Relaxed structures: P21/c SrNb2O6(010) on Cc Cu2SnS3(010)

1 cell of SrNb2O6(010) on 2 of Cu2SnS3(010), with [100] along [101]; the film is strained by −0.5% and −1.8% in the plane and +1.2% along its normal. The learned potential PET-MAD placed the film on the substrate, for up to three pairs of terminations. DFT then relaxed up to 6 Å on each side of the interface, with the rest of the substrate held and the rest of the film rigid, and the same atoms of each slab alone.

The interface (32 Cu, 28 Nb, 84 O, 48 S, 16 Sn and 14 Sr atoms), relaxed in r2SCAN+rVV10:
222
Lattice="-4.3878 6.2501 0 -8.8374 -6.2501 0 0 0 56" pbc="T T F"
S -10.974 -0.594 6.934
S -4.362 -0.594 6.934
S -8.677 -3.862 6.991
S -6.452 2.388 6.991
Sn -10.728 -2.849 7.611
Sn -4.116 -2.849 7.611
Cu -8.486 -5.966 7.666
Cu -6.261 0.284 7.666
Cu -7.728 -3.109 8.937
S -7.777 -0.799 8.905
S -1.165 -0.799 8.905
Cu -9.973 -0.039 8.93
Cu -3.36 -0.039 8.93
Cu -5.503 3.141 8.937
S -9.98 2.287 9.134
S -3.368 2.287 9.134
Sn -13.149 -0.056 10.815
Sn -6.536 -0.056 10.815
S -8.857 -3.797 10.858
Cu -11.063 -3.06 10.913
Cu -4.45 -3.06 10.913
S -10.859 -0.774 10.922
S -4.247 -0.774 10.922
S -6.633 2.453 10.858
Cu -9.942 0.071 12.819
Cu -3.33 0.071 12.819
S -7.745 -0.661 12.918
S -1.133 -0.66 12.918
S -9.742 2.352 12.857
S -3.13 2.352 12.857
Sn -7.642 -3.162 12.953
Sn -5.417 3.088 12.953
S -11.055 -0.787 14.621
S -4.442 -0.787 14.621
Cu -10.978 -3.067 14.735
Cu -4.365 -3.067 14.735
Cu -8.784 -6.192 14.765
Cu -6.559 0.058 14.765
S -8.861 -3.912 14.879
S -6.636 2.338 14.879
Sn -9.836 -0.037 16.547
Sn -3.223 -0.037 16.547
S -5.551 -3.786 16.582
S -7.548 -0.773 16.643
S -3.326 2.465 16.582
S -5.324 5.477 16.643
Cu -7.748 -3.054 16.681
Cu -5.523 3.196 16.681
Cu -8.861 -6.179 18.552
S -8.661 -3.898 18.589
Cu -6.636 0.071 18.552
S -6.436 2.352 18.589
Sn -10.948 -3.162 18.686
S -11.052 -0.66 18.651
S -4.439 -0.661 18.651
Sn -8.724 3.088 18.686
S -7.748 -0.787 20.354
S -1.136 -0.787 20.354
Cu -7.671 -3.067 20.468
Cu -9.865 0.058 20.497
Cu -3.253 0.058 20.497
Cu -5.447 3.183 20.468
S -5.554 -3.912 20.612
S -3.33 2.338 20.612
S -8.858 -3.785 22.315
Sn -13.142 -0.037 22.28
Sn -6.53 -0.037 22.28
S -6.633 2.465 22.315
Cu -11.054 -3.054 22.414
Cu -4.442 -3.054 22.414
S -10.855 -0.773 22.376
S -4.242 -0.773 22.376
Cu -3.317 0.166 24.246
S -7.756 -0.684 24.348
Cu -9.96 0.028 24.331
S -9.763 2.303 24.261
S -3.14 2.415 24.342
S -1.15 -0.602 24.383
Sn -5.438 3.149 24.412
Sn -7.665 -3.193 24.483
S -4.374 -0.705 26.035
Cu -4.451 -2.964 26.116
S -11.111 -0.804 26.111
Cu -6.461 0.112 26.167
Cu -8.826 -6.186 26.322
S -6.723 2.355 26.291
Cu -2.26 3.15 26.347
S -8.99 -3.942 26.373
Cu -4.974 2.99 27.552
S -5.805 -3.382 27.886
S -7.8 -0.43 27.879
Sn -10.037 0.452 27.899
Cu -8.006 -2.695 28.02
S -5.198 5.125 28.064
S -3.093 2.078 28.202
Sn -3.256 -0.416 28.279
O -11.102 0.167 29.612
O -9.202 -2.655 29.687
O -0.777 0.898 30.082
O -8.752 1.689 30.506
O -6.886 -0.902 30.599
O -3.104 3.928 30.607
Nb -4.179 5.553 30.648
Nb -1.855 2.376 30.663
Sr -4.781 -2.117 30.796
O -6.902 -3.596 31.098
Nb -8.149 -2.068 31.17
Nb -10.255 0.968 31.219
Sr -6.383 1.411 31.231
O -5.559 4.808 31.614
O -3.037 1.289 31.653
O -9.449 -0.693 31.806
O -12.106 0.1 32.078
O -9.661 -3.383 32.157
O -5.076 -0.306 32.558
O -7.622 3.28 32.553
O -4.972 2.513 32.98
O -7.443 -2.013 33.16
O -10.014 1.635 33.158
Nb -3.7 0.998 33.547
Nb -5.902 4.084 33.535
Sr -10.883 -1.685 33.602
O -7.378 0.77 33.594
Sr -8.07 -4.371 33.946
O -2.551 -0.475 33.901
Nb -6.223 -0.884 34.011
Nb -8.454 2.279 33.995
O -4.431 4.768 34.523
O -5.055 -2.272 34.585
O -2.676 2.244 34.554
O -4.905 0.507 34.991
O -6.804 3.217 34.997
O -9.36 -2.622 35.381
O -11.233 0.063 35.388
O -7.11 -0.863 35.827
O -0.655 0.859 35.798
O -8.841 1.628 35.861
O -7.03 -3.637 36.428
Sr -3.603 -1.216 36.405
Nb -1.799 2.214 36.41
Nb -4.038 5.395 36.434
Nb -8.256 -1.993 36.81
Nb -10.402 1.079 36.787
Sr -6.448 1.439 36.816
O -3.02 3.863 36.791
O -9.395 -0.634 37.426
O -2.941 1.082 37.39
O -5.599 4.843 37.356
O -9.531 -3.402 37.839
O -12.04 0.158 37.834
O -5.11 -0.279 38.211
O -7.625 3.285 38.214
O -4.976 2.491 38.618
O -7.363 -2.041 38.657
O -10.018 1.72 38.692
Sr -10.868 -1.683 39.231
Nb -3.84 1.135 39.237
O -7.44 0.734 39.254
Nb -5.985 4.205 39.261
Sr -8.025 -4.341 39.641
Nb -6.215 -0.918 39.639
O -2.61 -0.512 39.619
Nb -8.453 2.263 39.612
O -2.69 2.261 40.22
O -4.423 4.753 40.187
O -5.07 -2.264 40.253
O -4.94 0.501 40.667
O -6.816 3.186 40.658
O -9.36 -2.622 41.035
O -11.233 0.063 41.043
O -7.11 -0.863 41.482
O -0.655 0.859 41.453
O -8.841 1.628 41.516
O -7.03 -3.637 42.083
Sr -3.603 -1.216 42.059
Nb -1.799 2.214 42.065
Nb -4.038 5.395 42.089
Nb -10.402 1.079 42.441
O -3.02 3.863 42.446
Nb -8.256 -1.993 42.465
Sr -6.448 1.439 42.471
O -2.941 1.082 43.045
O -5.599 4.843 43.01
O -9.395 -0.634 43.081
O -9.531 -3.402 43.494
O -12.04 0.158 43.489
O -5.164 -0.261 43.888
O -7.628 3.228 43.885
O -7.363 -2.039 44.323
O -10.03 1.734 44.347
O -4.936 2.52 44.284
Nb -3.786 1.112 44.89
Nb -5.925 4.18 44.899
Sr -10.893 -1.699 44.958
O -7.45 0.733 45.142
O -2.662 -0.553 45.22
Sr -8.219 -4.487 45.257
Nb -6.279 -0.888 45.33
Nb -8.538 2.335 45.322
O -2.528 2.15 45.808
O -4.46 4.922 45.8
O -5.019 -2.227 45.895
O -4.881 0.536 46.33
O -6.757 3.224 46.32
O -9.111 -2.546 46.584
O -11.08 0.262 46.589
O -6.885 -0.924 47.303
O -0.694 0.841 47.275
O -8.813 1.835 47.309
Sr -3.449 -1.111 47.568
O -2.953 3.918 47.676
Sr -6.437 1.447 47.877
Nb -1.988 2.245 47.856
Nb -4.19 5.398 47.855
Nb -8.264 -2.124 48.119
Nb -10.393 0.917 48.121
O -6.888 -3.544 48.345
O -3.232 1.188 48.598
O -5.604 4.582 48.596
O -9.099 -0.433 48.787
O -9.578 -3.231 49.092
O -11.889 0.067 49.093

The strained slab of P21/c SrNb2O6(010) alone (28 Nb, 84 O and 14 Sr atoms), relaxed in r2SCAN+rVV10:
126
Lattice="-4.3878 6.2501 0 -8.8374 -6.2501 0 0 0 33.6" pbc="T T F"
O -9.319 -2.74 7.121
O -11.361 0.175 7.123
O -0.897 0.719 7.435
O -6.909 -0.888 7.674
O -8.795 1.793 7.682
O -3.153 3.803 7.908
Nb -1.774 2.327 8.118
Nb -4.056 5.568 8.125
Sr -4.776 -2.056 8.221
O -6.887 -3.53 8.391
Nb -8.154 -2.01 8.403
Nb -10.279 1.01 8.409
Sr -6.526 1.38 8.697
O -5.53 4.756 9.049
O -9.42 -0.647 9.057
O -3.065 1.251 9.053
O -9.65 -3.439 9.593
O -12.112 0.062 9.597
O -5.128 -0.315 9.907
O -7.66 3.282 9.914
O -7.456 -1.952 10.404
O -9.992 1.651 10.416
O -5.029 2.463 10.385
Nb -3.716 1.006 10.922
Nb -5.902 4.093 10.9
Sr -10.807 -1.638 11.002
O -7.423 0.762 10.98
Sr -7.998 -4.323 11.345
O -2.589 -0.492 11.298
Nb -6.272 -0.858 11.375
Nb -8.506 2.309 11.369
O -2.699 2.251 11.925
O -4.43 4.743 11.903
O -5.138 -2.3 11.952
O -4.943 0.475 12.355
O -6.858 3.21 12.36
O -9.38 -2.629 12.752
O -11.253 0.056 12.76
O -7.129 -0.87 13.199
O -0.675 0.852 13.17
O -8.861 1.621 13.233
O -7.049 -3.644 13.8
Sr -3.622 -1.223 13.777
Nb -1.819 2.207 13.782
Nb -4.058 5.388 13.806
Nb -8.276 -2 14.182
Nb -10.421 1.072 14.159
Sr -6.468 1.432 14.188
O -3.04 3.855 14.163
O -5.618 4.836 14.728
O -9.414 -0.641 14.798
O -2.961 1.075 14.762
O -9.55 -3.409 15.211
O -12.059 0.151 15.206
O -5.129 -0.286 15.583
O -7.644 3.278 15.585
O -7.383 -2.048 16.029
O -4.995 2.484 15.99
O -10.037 1.713 16.063
Sr -10.888 -1.69 16.603
O -7.46 0.727 16.626
Nb -3.86 1.128 16.609
Nb -6.005 4.198 16.633
Sr -8.044 -4.348 17.013
Nb -6.234 -0.925 17.011
O -2.629 -0.519 16.991
Nb -8.473 2.256 16.984
O -5.09 -2.272 17.625
O -2.71 2.254 17.592
O -4.443 4.746 17.558
O -4.96 0.494 18.039
O -6.836 3.179 18.03
O -9.38 -2.629 18.407
O -11.253 0.056 18.415
O -0.675 0.852 18.824
O -7.129 -0.87 18.854
O -8.861 1.621 18.888
Sr -3.622 -1.223 19.431
Nb -1.819 2.207 19.436
O -7.049 -3.644 19.455
Nb -4.058 5.388 19.46
Nb -8.276 -2 19.836
Nb -10.421 1.072 19.813
Sr -6.468 1.432 19.842
O -3.04 3.855 19.817
O -2.961 1.075 20.417
O -5.618 4.836 20.382
O -9.414 -0.641 20.452
O -9.55 -3.409 20.865
O -12.059 0.151 20.86
O -5.184 -0.268 21.259
O -7.648 3.221 21.257
O -7.383 -2.046 21.695
O -10.049 1.727 21.719
O -4.956 2.513 21.655
Sr -10.913 -1.706 22.33
Nb -3.806 1.105 22.262
Nb -5.944 4.173 22.271
O -7.469 0.726 22.513
Sr -8.238 -4.494 22.628
O -2.681 -0.56 22.592
Nb -6.298 -0.894 22.702
Nb -8.557 2.328 22.694
O -2.548 2.143 23.18
O -4.48 4.915 23.172
O -5.038 -2.234 23.267
O -4.901 0.529 23.701
O -6.776 3.217 23.692
O -9.13 -2.553 23.956
O -11.099 0.255 23.961
O -0.713 0.834 24.646
O -6.904 -0.931 24.674
O -8.832 1.829 24.681
Sr -3.469 -1.118 24.94
O -2.973 3.911 25.048
Sr -6.456 1.44 25.248
Nb -2.007 2.238 25.228
Nb -4.209 5.391 25.226
Nb -8.283 -2.131 25.491
Nb -10.413 0.91 25.493
O -6.907 -3.551 25.717
O -3.251 1.181 25.97
O -5.624 4.575 25.968
O -9.119 -0.44 26.159
O -9.598 -3.238 26.463
O -11.909 0.06 26.464

The interface (32 Cu, 28 Nb, 84 O, 48 S, 16 Sn and 14 Sr atoms), relaxed in r2SCAN+rVV10:
222
Lattice="-4.3878 6.2501 0 -8.8374 -6.2501 0 0 0 57.6" pbc="T T F"
S -7.597 -0.4 6.833
S -0.985 -0.4 6.833
Cu -9.453 -0.398 7.819
Cu -2.84 -0.398 7.819
Sn -8.854 -6.187 8.913
Sn -6.629 0.063 8.913
S -8.769 -3.705 9.066
S -6.544 2.545 9.066
S -10.976 -0.795 9.232
S -4.363 -0.795 9.232
Cu -10.746 -2.948 9.721
Cu -8.521 3.302 9.721
S -7.689 -0.648 11.129
S -1.076 -0.648 11.129
Cu -9.883 -0.013 11.086
Cu -3.27 -0.013 11.086
Sn -7.655 -3.153 11.192
S -9.787 2.267 11.174
S -3.174 2.267 11.174
Sn -5.431 3.097 11.192
S -11.055 -0.787 12.874
S -4.442 -0.787 12.874
Cu -8.784 -6.192 13.018
Cu -10.978 -3.067 12.988
Cu -4.365 -3.067 12.988
Cu -6.559 0.058 13.018
S -8.861 -3.912 13.132
S -6.636 2.338 13.132
S -5.551 -3.786 14.835
Sn -9.836 -0.037 14.8
Sn -3.223 -0.037 14.8
S -3.326 2.465 14.835
Cu -7.748 -3.054 14.934
S -7.548 -0.773 14.896
Cu -5.523 3.196 14.934
S -5.324 5.477 14.896
Cu -8.861 -6.179 16.805
S -8.661 -3.898 16.843
Cu -6.636 0.071 16.805
S -6.436 2.352 16.843
Sn -10.948 -3.162 16.939
S -11.052 -0.66 16.904
S -4.439 -0.661 16.904
Sn -8.724 3.088 16.939
S -7.748 -0.787 18.607
S -1.136 -0.787 18.607
Cu -7.671 -3.067 18.721
Cu -5.447 3.183 18.721
Cu -9.865 0.058 18.751
Cu -3.253 0.058 18.751
S -5.554 -3.912 18.865
S -3.33 2.338 18.865
Sn -13.142 -0.037 20.533
Sn -6.53 -0.037 20.533
S -8.858 -3.785 20.568
S -10.855 -0.773 20.629
S -4.242 -0.773 20.629
S -6.633 2.465 20.568
Cu -11.054 -3.054 20.667
Cu -4.442 -3.054 20.667
Cu -9.942 0.071 22.537
Cu -3.33 0.071 22.537
S -7.745 -0.661 22.637
S -1.133 -0.66 22.637
S -9.742 2.352 22.575
S -3.13 2.352 22.575
Sn -7.642 -3.162 22.672
Sn -5.417 3.088 22.672
S -11.055 -0.787 24.34
S -4.442 -0.787 24.34
Cu -8.784 -6.192 24.483
Cu -10.978 -3.067 24.454
Cu -4.365 -3.067 24.454
Cu -6.559 0.058 24.483
S -8.859 -3.907 24.61
S -6.662 2.319 24.563
S -5.525 -3.745 26.274
Sn -3.293 -0.1 26.323
Sn -9.854 0.006 26.287
S -3.31 2.392 26.275
Cu -5.446 3.141 26.289
S -5.388 5.41 26.289
Cu -7.714 -3.094 26.434
S -7.572 -0.801 26.383
Cu -8.642 -5.959 27.718
Cu -6.326 0.278 27.859
S -6.387 2.463 28.236
S -11.12 -0.724 28.279
S -8.68 -3.873 28.391
Sn -2.198 3.093 28.414
S -4.407 -0.672 28.486
Sn -8.736 3.066 28.452
S -9.699 1.518 29.851
Cu -5.359 3.165 30.018
Cu -7.357 -3.918 30.067
S -3.24 2.922 30.586
O -4.797 -2.055 31.518
O -6.805 0.806 31.496
O -6.4 3.604 31.683
O -7.408 -3.753 32.013
O -9.287 -1.035 32.04
Nb -3.232 -1.351 32.505
O -4.18 0.431 32.523
Nb -5.481 1.829 32.512
Sr -12.494 -0.801 32.563
Nb -5.893 -3.014 32.772
Nb -8.075 0.06 32.764
Sr -9.707 -3.37 32.925
O -9.077 1.73 32.922
O -1.676 -0.454 33.306
O -6.741 -1.328 33.353
O -4.351 3.17 33.422
O -3.937 -2.059 33.999
O -6.457 1.453 33.994
O -8.513 -5.267 34.232
O -11.064 -1.702 34.246
O -2.356 1.782 34.666
O -6.202 -3.531 34.773
O -8.675 -0.071 34.77
O -8.805 -2.767 35.3
Sr -5.402 -0.401 35.323
Nb -1.393 0.087 35.269
Nb -3.553 3.135 35.269
O -4.752 4.77 35.607
Nb -7.695 -4.266 35.653
Nb -9.934 -1.104 35.688
Sr -8.202 2.297 35.663
O -2.923 -0.47 36.234
O -11.058 0.32 36.262
O -4.65 1.985 36.271
O -9.355 -5.194 36.678
O -11.263 -2.468 36.703
O -4.948 -2.058 37.086
O -6.821 0.627 37.078
O -9.072 -1.132 37.525
O -6.689 3.397 37.495
O -7.34 -3.623 37.559
Nb -3.306 -1.139 38.131
Sr -12.578 -0.779 38.102
O -9.152 1.642 38.126
Nb -5.545 2.041 38.107
Sr -9.733 -3.433 38.514
Nb -5.78 -3.073 38.484
Nb -7.925 -0.002 38.507
O -4.324 0.393 38.489
O -6.787 -1.36 39.123
O -1.745 -0.588 39.053
O -4.402 3.173 39.088
O -4.142 -2.152 39.532
O -6.651 1.407 39.536
O -8.557 -5.28 39.911
O -11.072 -1.716 39.908
O -2.368 1.765 40.316
O -6.163 -3.715 40.389
O -8.818 0.047 40.355
Sr -5.313 -0.311 40.929
Nb -3.504 3.121 40.935
O -8.741 -2.728 40.951
Nb -1.359 0.051 40.958
Nb -7.728 -4.258 41.31
Nb -9.966 -1.077 41.337
Sr -8.157 2.346 41.338
O -4.734 4.768 41.317
O -2.921 -0.498 41.884
O -4.654 1.994 41.918
O -11.111 0.27 41.95
O -9.365 -5.181 42.356
O -11.241 -2.495 42.365
O -4.948 -2.058 42.74
O -6.821 0.627 42.733
O -7.34 -3.623 43.214
O -9.072 -1.132 43.179
O -6.689 3.397 43.15
Nb -3.306 -1.139 43.786
Sr -12.578 -0.779 43.757
O -9.152 1.642 43.781
Nb -5.545 2.041 43.762
Nb -5.78 -3.073 44.139
O -4.324 0.393 44.143
Sr -9.733 -3.433 44.168
Nb -7.925 -0.002 44.162
O -1.745 -0.588 44.708
O -4.402 3.173 44.742
O -6.787 -1.36 44.778
O -4.142 -2.152 45.186
O -6.651 1.407 45.191
O -8.553 -5.223 45.582
O -11.017 -1.734 45.585
O -6.152 -3.728 46.045
O -8.818 0.044 46.021
O -2.408 1.736 45.981
Nb -1.419 0.076 46.597
Nb -3.558 3.143 46.587
Sr -5.288 -0.296 46.655
O -8.732 -2.727 46.839
O -4.682 4.809 46.918
Nb -7.643 -4.33 47.02
Nb -9.903 -1.107 47.028
Sr -7.963 2.492 46.954
O -2.884 -0.667 47.497
O -4.816 2.106 47.506
O -11.163 0.233 47.593
O -9.425 -5.219 48.017
O -11.3 -2.531 48.027
O -5.102 -2.257 48.286
O -7.071 0.552 48.282
O -7.368 -3.83 49.007
O -9.296 -1.071 49
O -6.65 3.415 48.972
Sr -3.895 5.366 49.266
O -4.391 0.337 49.373
Sr -9.745 -3.442 49.574
Nb -3.154 -1.142 49.552
Nb -5.356 2.011 49.553
Nb -5.788 -2.912 49.819
Nb -7.918 0.129 49.817
O -9.294 1.549 50.043
O -1.74 -0.327 50.294
O -4.112 3.067 50.295
O -7.082 -1.562 50.485
O -4.292 -2.062 50.79
O -6.603 1.237 50.789
